Relaxed structures from a DFT study of the reaction PH3(g) → PH2* + H* (dissociative adsorption) at two neighbouring atoms of a step's edge (bare Si and bare Si) on otherwise H-covered 4H-SiC(000-1) with bilayer steps

They can include metastable forms and reference structures, such as a clean host or a free molecule. Learned potentials proposed many of the starting structures, and made any amorphous part.

A slab (C80H73PSi80), relaxed in r2SCAN+rVV10 with the first 96 atoms held:
234
Lattice="12.2996 0 0 0 21.3035 0 0 0 22.5" pbc="T T F"
H 0 0 6
H 3.075 0 6
H 6.15 0 6
H 9.225 0 6
H 1.537 2.663 6
H 4.612 2.663 6
H 7.687 2.663 6
H 10.762 2.663 6
H 0 5.326 6
H 3.075 5.326 6
H 6.15 5.326 6
H 9.225 5.326 6
H 1.537 7.989 6
H 4.612 7.989 6
H 7.687 7.989 6
H 10.762 7.989 6
H 0 10.652 6
H 3.075 10.652 6
H 6.15 10.652 6
H 9.225 10.652 6
H 1.537 13.315 6
H 4.612 13.315 6
H 7.687 13.315 6
H 10.762 13.315 6
H 0 15.978 6
H 3.075 15.978 6
H 6.15 15.978 6
H 9.225 15.978 6
H 1.537 18.641 6
H 4.612 18.641 6
H 7.687 18.641 6
H 10.762 18.641 6
Si 0 0 7.49
Si 3.075 0 7.49
Si 6.15 0 7.49
Si 9.225 0 7.49
Si 1.537 2.663 7.49
Si 4.612 2.663 7.49
Si 7.687 2.663 7.49
Si 10.762 2.663 7.49
Si 0 5.326 7.49
Si 3.075 5.326 7.49
Si 6.15 5.326 7.49
Si 9.225 5.326 7.49
Si 1.537 7.989 7.49
Si 4.612 7.989 7.49
Si 7.687 7.989 7.49
Si 10.762 7.989 7.49
Si 0 10.652 7.49
Si 3.075 10.652 7.49
Si 6.15 10.652 7.49
Si 9.225 10.652 7.49
Si 1.537 13.315 7.49
Si 4.612 13.315 7.49
Si 7.687 13.315 7.49
Si 10.762 13.315 7.49
Si 0 15.978 7.49
Si 3.075 15.978 7.49
Si 6.15 15.978 7.49
Si 9.225 15.978 7.49
Si 1.537 18.641 7.49
Si 4.612 18.641 7.49
Si 7.687 18.641 7.49
Si 10.762 18.641 7.49
C 0 1.775 8.117
C 3.075 1.775 8.117
C 6.15 1.775 8.117
C 9.225 1.775 8.117
C 1.537 4.438 8.117
C 4.612 4.438 8.117
C 7.687 4.438 8.117
C 10.762 4.438 8.117
C 0 7.101 8.117
C 3.075 7.101 8.117
C 6.15 7.101 8.117
C 9.225 7.101 8.117
C 1.537 9.764 8.117
C 4.612 9.764 8.117
C 7.687 9.764 8.117
C 10.762 9.764 8.117
C 0 12.427 8.117
C 3.075 12.427 8.117
C 6.15 12.427 8.117
C 9.225 12.427 8.117
C 1.537 15.09 8.117
C 4.612 15.09 8.117
C 7.687 15.09 8.117
C 10.762 15.09 8.117
C 0 17.753 8.117
C 3.075 17.753 8.117
C 6.15 17.753 8.117
C 9.225 17.753 8.117
C 1.537 20.416 8.117
C 4.612 20.416 8.117
C 7.687 20.416 8.117
C 10.762 20.416 8.117
Si 0 1.78 10.002
Si 3.074 1.777 10.002
Si 6.151 1.777 10.002
Si 9.225 1.779 10.002
Si 1.538 4.442 10
Si 4.612 4.426 9.982
Si 7.686 4.44 10
Si 10.762 4.442 9.998
Si 0.002 7.105 10.002
Si 3.073 7.109 9.998
Si 6.149 7.103 9.999
Si 9.225 7.104 10.002
Si 1.547 9.757 10.01
Si 4.604 9.766 10.006
Si 7.684 9.759 10.006
Si 10.765 9.76 10.003
Si 0.003 12.419 10.002
Si 3.072 12.427 9.996
Si 6.151 12.428 9.995
Si 9.225 12.42 10.001
Si 1.536 15.091 10.008
Si 4.612 15.093 10.007
Si 7.689 15.092 10.007
Si 10.763 15.087 10.009
Si -0.001 17.747 10.013
Si 3.074 17.748 10.013
Si 6.15 17.748 10.013
Si 9.226 17.747 10.013
Si 1.537 20.422 9.986
Si 4.612 20.422 9.986
Si 7.688 20.422 9.986
Si 10.762 20.423 9.986
C 4.61 6.199 10.534
C 1.537 0.888 10.591
C 4.612 0.888 10.591
C 7.688 0.889 10.591
C 10.762 0.89 10.59
C 0 3.555 10.591
C 3.075 3.552 10.59
C 6.149 3.553 10.59
C 9.225 3.555 10.592
C 1.541 6.216 10.587
C 7.684 6.217 10.588
C 10.762 6.216 10.583
C 0.003 8.873 10.637
C 9.223 8.873 10.636
C 1.542 11.531 10.636
C 4.612 11.549 10.616
C 7.684 11.531 10.635
C 10.763 11.531 10.633
C 0.001 14.193 10.629
C 3.073 14.201 10.626
C 6.151 14.201 10.626
C 9.224 14.193 10.629
C -0.001 19.538 10.567
C 3.075 19.538 10.566
C 6.15 19.538 10.566
C 9.225 19.537 10.567
C 3.085 8.87 10.651
C 6.139 8.87 10.651
C 1.536 16.87 10.663
C 4.612 16.871 10.662
C 7.689 16.87 10.662
C 10.762 16.865 10.664
H 4.581 6.124 11.624
H 1.537 0.883 11.692
H 4.612 0.882 11.692
H 7.688 0.883 11.692
H 10.762 0.884 11.692
H -0.001 3.559 11.693
H 3.083 3.558 11.691
H 6.142 3.558 11.691
H 9.225 3.559 11.693
H 1.545 6.21 11.688
H 7.686 6.202 11.69
H 10.763 6.2 11.682
H 0 19.584 11.66
H 3.075 19.585 11.66
H 6.15 19.585 11.66
H 9.225 19.584 11.66
Si 0.011 8.86 12.52
Si 6.085 8.928 12.535
Si 9.226 8.859 12.517
Si 1.552 11.505 12.528
Si 7.677 11.516 12.525
Si 10.765 11.512 12.524
Si 4.608 11.586 12.495
Si 0.003 14.171 12.518
Si 3.067 14.195 12.514
Si 6.157 14.196 12.513
Si 9.223 14.173 12.518
Si 3.146 8.837 12.57
Si 10.763 16.841 12.565
Si 1.534 16.855 12.563
Si 4.612 16.856 12.563
Si 7.692 16.855 12.563
H 9.236 7.454 13.036
H 12.291 7.455 13.036
C 1.554 9.712 13.14
C 7.678 9.711 13.142
C 10.764 9.73 13.124
C 4.609 9.869 13.117
C 0.006 12.391 13.119
C 3.067 12.432 13.113
C 6.157 12.431 13.112
C 9.223 12.391 13.12
C 10.763 15.047 13.116
C 1.531 15.066 13.114
C 4.612 15.065 13.111
C 7.694 15.066 13.114
C 3.073 17.612 13.311
C 6.152 17.612 13.311
C 9.229 17.609 13.313
C 12.296 17.609 13.313
H 3.072 18.703 13.303
H 6.154 18.703 13.304
H 9.241 18.699 13.302
H 12.284 18.699 13.302
P 4.859 7.011 13.591
H 3.976 5.881 13.734
H 5.975 6.123 13.872
H 1.523 9.728 14.239
H 7.693 9.734 14.24
H 10.765 9.734 14.223
H 4.626 9.902 14.216
H 0.003 12.402 14.22
H 3.088 12.434 14.214
H 6.137 12.435 14.212
H 9.224 12.403 14.221
H 10.763 15.036 14.217
H 1.536 15.051 14.215
H 4.612 15.051 14.212
H 7.689 15.051 14.215
H -0.001 17.307 14.369
H 3.073 17.308 14.367
H 6.152 17.308 14.367
H 9.226 17.307 14.369
H 4.764 7.545 14.895

A slab (C80H73PSi80), relaxed in r2SCAN+rVV10 with the first 96 atoms held:
234
Lattice="12.2996 0 0 0 21.3035 0 0 0 22.5" pbc="T T F"
H 0 0 6
H 3.075 0 6
H 6.15 0 6
H 9.225 0 6
H 1.537 2.663 6
H 4.612 2.663 6
H 7.687 2.663 6
H 10.762 2.663 6
H 0 5.326 6
H 3.075 5.326 6
H 6.15 5.326 6
H 9.225 5.326 6
H 1.537 7.989 6
H 4.612 7.989 6
H 7.687 7.989 6
H 10.762 7.989 6
H 0 10.652 6
H 3.075 10.652 6
H 6.15 10.652 6
H 9.225 10.652 6
H 1.537 13.315 6
H 4.612 13.315 6
H 7.687 13.315 6
H 10.762 13.315 6
H 0 15.978 6
H 3.075 15.978 6
H 6.15 15.978 6
H 9.225 15.978 6
H 1.537 18.641 6
H 4.612 18.641 6
H 7.687 18.641 6
H 10.762 18.641 6
Si 0 0 7.49
Si 3.075 0 7.49
Si 6.15 0 7.49
Si 9.225 0 7.49
Si 1.537 2.663 7.49
Si 4.612 2.663 7.49
Si 7.687 2.663 7.49
Si 10.762 2.663 7.49
Si 0 5.326 7.49
Si 3.075 5.326 7.49
Si 6.15 5.326 7.49
Si 9.225 5.326 7.49
Si 1.537 7.989 7.49
Si 4.612 7.989 7.49
Si 7.687 7.989 7.49
Si 10.762 7.989 7.49
Si 0 10.652 7.49
Si 3.075 10.652 7.49
Si 6.15 10.652 7.49
Si 9.225 10.652 7.49
Si 1.537 13.315 7.49
Si 4.612 13.315 7.49
Si 7.687 13.315 7.49
Si 10.762 13.315 7.49
Si 0 15.978 7.49
Si 3.075 15.978 7.49
Si 6.15 15.978 7.49
Si 9.225 15.978 7.49
Si 1.537 18.641 7.49
Si 4.612 18.641 7.49
Si 7.687 18.641 7.49
Si 10.762 18.641 7.49
C 0 1.775 8.117
C 3.075 1.775 8.117
C 6.15 1.775 8.117
C 9.225 1.775 8.117
C 1.537 4.438 8.117
C 4.612 4.438 8.117
C 7.687 4.438 8.117
C 10.762 4.438 8.117
C 0 7.101 8.117
C 3.075 7.101 8.117
C 6.15 7.101 8.117
C 9.225 7.101 8.117
C 1.537 9.764 8.117
C 4.612 9.764 8.117
C 7.687 9.764 8.117
C 10.762 9.764 8.117
C 0 12.427 8.117
C 3.075 12.427 8.117
C 6.15 12.427 8.117
C 9.225 12.427 8.117
C 1.537 15.09 8.117
C 4.612 15.09 8.117
C 7.687 15.09 8.117
C 10.762 15.09 8.117
C 0 17.753 8.117
C 3.075 17.753 8.117
C 6.15 17.753 8.117
C 9.225 17.753 8.117
C 1.537 20.416 8.117
C 4.612 20.416 8.117
C 7.687 20.416 8.117
C 10.762 20.416 8.117
Si 0 1.779 10.002
Si 3.074 1.778 10.002
Si 6.15 1.779 10.003
Si 9.225 1.779 10.002
Si 1.537 4.441 9.999
Si 4.611 4.438 9.995
Si 7.688 4.439 9.996
Si 10.762 4.441 9.999
Si 0 7.104 10
Si 3.072 7.104 9.996
Si 6.15 7.097 10.001
Si 9.227 7.104 9.997
Si 1.537 9.763 9.999
Si 4.614 9.756 10.009
Si 7.686 9.756 10.009
Si 10.763 9.763 9.999
Si 0 12.424 9.999
Si 3.075 12.423 9.998
Si 6.15 12.423 9.997
Si 9.225 12.423 9.998
Si 1.538 15.09 10.008
Si 4.613 15.09 10.008
Si 7.687 15.09 10.008
Si 10.762 15.09 10.008
Si 0 17.747 10.013
Si 3.075 17.747 10.014
Si 6.15 17.747 10.014
Si 9.225 17.747 10.014
Si 1.537 20.422 9.986
Si 4.612 20.423 9.986
Si 7.687 20.423 9.986
Si 10.762 20.422 9.986
C 1.537 0.889 10.591
C 4.612 0.889 10.591
C 7.687 0.889 10.591
C 10.762 0.889 10.591
C 0 3.555 10.591
C 3.074 3.554 10.591
C 6.149 3.556 10.591
C 9.225 3.554 10.591
C 1.537 6.216 10.583
C 4.606 6.213 10.568
C 7.691 6.213 10.571
C 10.762 6.216 10.582
C 0 8.876 10.632
C 3.073 8.874 10.631
C 9.227 8.875 10.631
C 1.538 11.535 10.63
C 4.614 11.533 10.628
C 7.686 11.533 10.629
C 10.763 11.535 10.63
C 0 14.196 10.628
C 3.075 14.196 10.628
C 6.15 14.195 10.628
C 9.224 14.195 10.628
C 0 19.537 10.567
C 3.075 19.537 10.567
C 6.15 19.537 10.567
C 9.225 19.537 10.567
C 6.15 8.855 10.669
C 1.538 16.868 10.663
C 4.613 16.867 10.663
C 7.687 16.867 10.663
C 10.762 16.868 10.663
H 1.537 0.883 11.692
H 4.612 0.883 11.692
H 7.687 0.883 11.692
H 10.762 0.883 11.692
H 0 3.558 11.693
H 3.076 3.558 11.692
H 6.15 3.561 11.692
H 9.224 3.558 11.692
H 1.538 6.202 11.682
H 4.597 6.199 11.664
H 7.694 6.197 11.668
H 10.762 6.201 11.682
H 0 19.584 11.661
H 3.075 19.584 11.661
H 6.15 19.584 11.661
H 9.225 19.584 11.661
Si 0.001 8.874 12.513
Si 3.07 8.878 12.51
Si 9.235 8.879 12.509
Si 1.537 11.523 12.52
Si 4.611 11.528 12.516
Si 7.69 11.525 12.517
Si 10.764 11.524 12.52
Si 0.001 14.18 12.517
Si 3.074 14.18 12.516
Si 6.151 14.178 12.517
Si 9.226 14.179 12.516
Si 6.149 8.871 12.573
Si 1.538 16.848 12.564
Si 4.613 16.847 12.564
Si 7.688 16.847 12.564
Si 10.763 16.848 12.564
H -0.001 7.474 13.04
H 3.069 7.478 13.038
H 9.254 7.478 13.032
C 1.536 9.744 13.121
C 10.767 9.747 13.12
C 4.6 9.756 13.124
C 7.702 9.75 13.128
C 0.001 12.405 13.117
C 3.074 12.406 13.115
C 6.151 12.402 13.115
C 9.226 12.405 13.116
C 1.538 15.056 13.114
C 4.613 15.054 13.114
C 7.688 15.054 13.114
C 10.763 15.055 13.114
C 0 17.606 13.313
C 3.076 17.605 13.313
C 6.15 17.605 13.313
C 9.225 17.605 13.313
H 0 18.697 13.302
H 3.077 18.696 13.303
H 6.15 18.695 13.303
H 9.224 18.695 13.303
H 5.217 6.199 13.478
H 7.285 6.373 13.605
P 6.152 7.102 14.036
H 1.538 9.743 14.22
H 10.764 9.745 14.219
H 4.58 9.767 14.223
H 7.724 9.766 14.227
H 0.001 12.412 14.217
H 3.077 12.411 14.216
H 6.149 12.408 14.216
H 9.224 12.411 14.216
H 1.538 15.044 14.215
H 4.613 15.042 14.215
H 7.688 15.042 14.215
H 10.762 15.043 14.215
H 0 17.304 14.369
H 3.075 17.303 14.369
H 6.15 17.303 14.369
H 9.225 17.303 14.369

A slab (C80H73PSi80), relaxed in r2SCAN+rVV10 with the first 96 atoms held:
234
Lattice="12.2996 0 0 0 21.3035 0 0 0 22.5" pbc="T T F"
H 0 0 6
H 3.075 0 6
H 6.15 0 6
H 9.225 0 6
H 1.537 2.663 6
H 4.612 2.663 6
H 7.687 2.663 6
H 10.762 2.663 6
H 0 5.326 6
H 3.075 5.326 6
H 6.15 5.326 6
H 9.225 5.326 6
H 1.537 7.989 6
H 4.612 7.989 6
H 7.687 7.989 6
H 10.762 7.989 6
H 0 10.652 6
H 3.075 10.652 6
H 6.15 10.652 6
H 9.225 10.652 6
H 1.537 13.315 6
H 4.612 13.315 6
H 7.687 13.315 6
H 10.762 13.315 6
H 0 15.978 6
H 3.075 15.978 6
H 6.15 15.978 6
H 9.225 15.978 6
H 1.537 18.641 6
H 4.612 18.641 6
H 7.687 18.641 6
H 10.762 18.641 6
Si 0 0 7.49
Si 3.075 0 7.49
Si 6.15 0 7.49
Si 9.225 0 7.49
Si 1.537 2.663 7.49
Si 4.612 2.663 7.49
Si 7.687 2.663 7.49
Si 10.762 2.663 7.49
Si 0 5.326 7.49
Si 3.075 5.326 7.49
Si 6.15 5.326 7.49
Si 9.225 5.326 7.49
Si 1.537 7.989 7.49
Si 4.612 7.989 7.49
Si 7.687 7.989 7.49
Si 10.762 7.989 7.49
Si 0 10.652 7.49
Si 3.075 10.652 7.49
Si 6.15 10.652 7.49
Si 9.225 10.652 7.49
Si 1.537 13.315 7.49
Si 4.612 13.315 7.49
Si 7.687 13.315 7.49
Si 10.762 13.315 7.49
Si 0 15.978 7.49
Si 3.075 15.978 7.49
Si 6.15 15.978 7.49
Si 9.225 15.978 7.49
Si 1.537 18.641 7.49
Si 4.612 18.641 7.49
Si 7.687 18.641 7.49
Si 10.762 18.641 7.49
C 0 1.775 8.117
C 3.075 1.775 8.117
C 6.15 1.775 8.117
C 9.225 1.775 8.117
C 1.537 4.438 8.117
C 4.612 4.438 8.117
C 7.687 4.438 8.117
C 10.762 4.438 8.117
C 0 7.101 8.117
C 3.075 7.101 8.117
C 6.15 7.101 8.117
C 9.225 7.101 8.117
C 1.537 9.764 8.117
C 4.612 9.764 8.117
C 7.687 9.764 8.117
C 10.762 9.764 8.117
C 0 12.427 8.117
C 3.075 12.427 8.117
C 6.15 12.427 8.117
C 9.225 12.427 8.117
C 1.537 15.09 8.117
C 4.612 15.09 8.117
C 7.687 15.09 8.117
C 10.762 15.09 8.117
C 0 17.753 8.117
C 3.075 17.753 8.117
C 6.15 17.753 8.117
C 9.225 17.753 8.117
C 1.537 20.416 8.117
C 4.612 20.416 8.117
C 7.687 20.416 8.117
C 10.762 20.416 8.117
Si 0 1.779 10.002
Si 3.075 1.78 10.003
Si 6.15 1.779 10.003
Si 9.225 1.779 10.002
Si 1.538 4.438 9.997
Si 4.615 4.439 9.995
Si 7.687 4.441 9.999
Si 10.762 4.441 9.998
Si 3.079 7.097 10.001
Si 6.153 7.103 9.997
Si 9.225 7.104 10
Si 12.298 7.104 9.998
Si 1.538 9.757 10.006
Si 4.611 9.756 10.007
Si 7.687 9.762 9.999
Si 10.76 9.763 9.998
Si 0 12.423 9.998
Si 3.074 12.423 9.998
Si 6.149 12.423 9.998
Si 9.224 12.424 9.998
Si 1.537 15.09 10.008
Si 4.612 15.09 10.008
Si 7.686 15.09 10.008
Si 10.762 15.09 10.008
Si 0 17.748 10.014
Si 3.075 17.748 10.014
Si 6.149 17.748 10.014
Si 9.224 17.747 10.014
Si 1.538 20.423 9.986
Si 4.612 20.423 9.986
Si 7.687 20.423 9.986
Si 10.762 20.423 9.986
C 1.538 0.889 10.591
C 4.613 0.889 10.591
C 7.688 0.889 10.591
C 10.762 0.889 10.591
C 0 3.554 10.591
C 3.076 3.556 10.591
C 6.151 3.554 10.591
C 9.225 3.555 10.591
C 1.536 6.214 10.579
C 4.621 6.212 10.568
C 7.689 6.216 10.583
C 10.762 6.216 10.582
C 6.151 8.874 10.631
C 9.224 8.876 10.631
C 12.296 8.876 10.629
C 1.538 11.532 10.63
C 4.61 11.533 10.629
C 7.687 11.535 10.63
C 10.761 11.535 10.629
C 0 14.195 10.628
C 3.074 14.195 10.628
C 6.149 14.195 10.628
C 9.224 14.197 10.628
C 0 19.537 10.567
C 3.075 19.537 10.567
C 6.15 19.537 10.567
C 9.225 19.537 10.567
C 3.074 8.859 10.662
C 1.537 16.867 10.663
C 4.612 16.867 10.663
C 7.687 16.868 10.663
C 10.762 16.867 10.663
H 1.538 0.884 11.692
H 4.613 0.884 11.692
H 7.687 0.883 11.692
H 10.762 0.883 11.692
H 0.002 3.558 11.692
H 3.079 3.566 11.692
H 6.146 3.561 11.692
H 9.225 3.558 11.693
H 1.516 6.187 11.677
H 4.633 6.181 11.665
H 7.686 6.201 11.682
H 10.762 6.201 11.682
H 0 19.584 11.661
H 3.075 19.585 11.661
H 6.15 19.584 11.661
H 9.225 19.584 11.661
Si 6.153 8.875 12.511
Si 9.222 8.874 12.512
Si 12.284 8.879 12.507
Si 1.533 11.523 12.518
Si 4.611 11.524 12.517
Si 7.686 11.523 12.519
Si 10.758 11.526 12.519
Si 3.073 14.177 12.517
Si 6.149 14.178 12.516
Si 9.223 14.18 12.516
Si 12.298 14.179 12.516
Si 3.071 8.865 12.558
Si 1.537 16.846 12.564
Si 4.611 16.846 12.564
Si 7.686 16.848 12.564
Si 10.761 16.847 12.564
H 6.155 7.474 13.037
H 9.225 7.474 13.041
H 12.251 7.478 13.027
C 1.522 9.743 13.125
C 4.618 9.748 13.124
C 7.687 9.744 13.12
C 10.754 9.749 13.12
C 3.072 12.4 13.116
C 6.148 12.403 13.116
C 9.222 12.406 13.116
C 12.297 12.404 13.116
C 1.536 15.054 13.115
C 4.611 15.053 13.115
C 7.686 15.055 13.114
C 10.761 15.055 13.114
C -0.001 17.604 13.313
C 3.074 17.604 13.313
C 6.148 17.604 13.313
C 9.224 17.605 13.313
H 0 18.695 13.303
H 3.074 18.694 13.302
H 6.147 18.695 13.303
H 9.223 18.696 13.303
P 3.187 6.86 13.698
H 1.786 6.734 13.898
H 7.691 9.746 14.219
H 10.758 9.747 14.219
H 1.505 9.75 14.224
H 4.637 9.761 14.223
H 3.074 12.406 14.217
H 6.147 12.41 14.216
H 9.222 12.412 14.217
H 12.298 12.411 14.217
H 1.536 15.042 14.215
H 4.611 15.041 14.216
H 7.686 15.043 14.215
H 10.761 15.043 14.215
H -0.001 17.302 14.369
H 3.074 17.302 14.369
H 6.149 17.302 14.369
H 9.224 17.303 14.369
H 3.362 7.595 14.904
